Relaxed surfaces of CsZnInAs2 (I-4m2)

Miller indices refer to the conventional cell with roughly a = 4.3 Å, c = 14.3 Å. A slab's termination, or an adsorbate's site, needn't be the most stable one. Unless it was free, the lattice is the bulk crystal's, which may come from another functional.

A (001) slab (8 As, 4 Cs, 4 In and 4 Zn atoms), relaxed in r2SCAN+rVV10:
20
Lattice="6.044 0 0 0 6.044 0 0 0 31.5916" pbc="T T F"
Cs 0 0 8.574
As 3.022 0 10.397
As 0 3.022 10.397
Zn 1.512 1.512 11.986
In 4.513 1.531 11.987
In 1.531 4.513 11.987
Zn 4.532 4.532 11.986
As 0 0 13.555
As 3.022 3.022 13.601
Cs 3.022 0 15.796
Cs 0 3.022 15.796
As 0 0 17.99
As 3.022 3.022 18.036
In 1.491 1.491 19.605
Zn 4.534 1.51 19.606
Zn 1.51 4.534 19.606
In 4.553 4.553 19.605
As 3.022 0 21.195
As 0 3.022 21.195
Cs 3.022 3.022 23.017

A (001) slab (4 As, 2 Cs, 2 In and 2 Zn atoms), relaxed in r2SCAN+rVV10 with the first 4 atoms held:
10
Lattice="4.2737 0 0 0 4.2737 0 0 0 29.3803" pbc="T T F"
Cs 0 0 13.585
As 2.137 2.137 15.796
In 2.137 0 17.387
Zn 0 2.137 17.387
As 0 0 8.314
Zn 2.137 0 9.87
In 0 2.137 9.889
As 2.137 2.137 11.54
As 0 0 19.01
Cs 2.137 2.137 20.849

A (103) slab (10 As, 5 Cs, 5 In and 5 Zn atoms), relaxed in r2SCAN+rVV10 with the first 9 atoms held:
25
Lattice="4.2737 0 0 -2.1369 9.9471 0 0 0 31.0852" pbc="T T F"
As 0 1.371 12.484
In 2.137 8.723 13.092
Zn 0 7.346 14.726
As 0 4.752 15.334
Cs 2.137 1.684 15.543
As 2.137 8.563 15.751
In 2.137 5.969 16.36
Zn 0 4.592 17.993
As 0 1.998 18.602
Zn 2.137 3.016 8.399
As 2.137 0.325 8.821
As 0 4.107 8.902
Cs 2.137 7.249 8.978
In 0 1.577 9.796
Zn 2.137 0.184 11.425
As 0 7.474 12.111
Cs 2.137 4.4 12.155
Cs 0 8.85 18.739
As 2.137 5.784 19.065
In 2.137 3.197 19.639
Zn 0 1.882 21.24
As 2.137 9.192 21.951
Cs 0 6.02 22.067
As 2.137 3.016 22.361
In 2.137 0.442 22.775

A (105) slab (24 As, 12 Cs, 12 In and 12 Zn atoms), relaxed in r2SCAN+rVV10 with the first 30 atoms held:
60
Lattice="8.5475 0 0 -2.1369 13.115 0 0 0 31.2509" pbc="T T F"
In 0 0.465 12.527
In 4.274 0.465 12.527
As 0 3.128 12.585
As 4.274 3.128 12.585
Cs 2.137 6.152 13.147
Cs 6.411 6.152 13.147
As 0 9.175 13.709
As 4.274 9.175 13.709
Zn 0 11.839 13.767
Zn 4.274 11.839 13.767
In 2.137 10.098 15.006
In 6.411 10.098 15.006
As 2.137 12.762 15.063
As 6.411 12.762 15.063
Cs 2.137 2.67 15.625
Cs 6.411 2.67 15.625
As 0 5.693 16.188
As 4.274 5.693 16.188
Zn 0 8.357 16.245
Zn 4.274 8.357 16.245
In 2.137 6.616 17.484
In 6.411 6.616 17.484
As 2.137 9.28 17.542
As 6.411 9.28 17.542
Cs 0 12.303 18.104
Cs 4.274 12.303 18.104
As 0 2.212 18.666
As 4.274 2.212 18.666
Zn 0 4.875 18.724
Zn 4.274 4.875 18.724
Cs 0.001 0.441 8.325
As 2.143 3.163 8.791
As 6.406 3.163 8.791
Zn 2.134 5.816 9.132
Zn 6.415 5.818 9.132
As 0.001 6.778 9.896
As 4.273 6.751 9.902
In 0 4.095 10.082
In 4.274 4.064 10.075
Cs 2.141 9.663 10.649
Cs 6.407 9.59 10.752
Zn 2.143 2.269 11.245
Zn 6.405 2.269 11.245
As -0.001 12.64 11.243
As 4.275 12.641 11.243
In 2.143 3.112 19.975
In 6.404 3.111 19.975
As 2.14 5.767 20.056
As 6.407 5.767 20.056
Cs 0.001 8.773 20.385
Cs 4.272 8.704 20.481
Zn 0 1.425 21.193
Zn 4.273 1.457 21.208
As 6.409 11.713 21.233
As 2.137 11.706 21.263
In -0.005 12.743 22.247
In 4.277 12.743 22.248
As 2.163 2.212 22.549
As 6.381 2.212 22.549
Cs -0.001 4.962 22.944
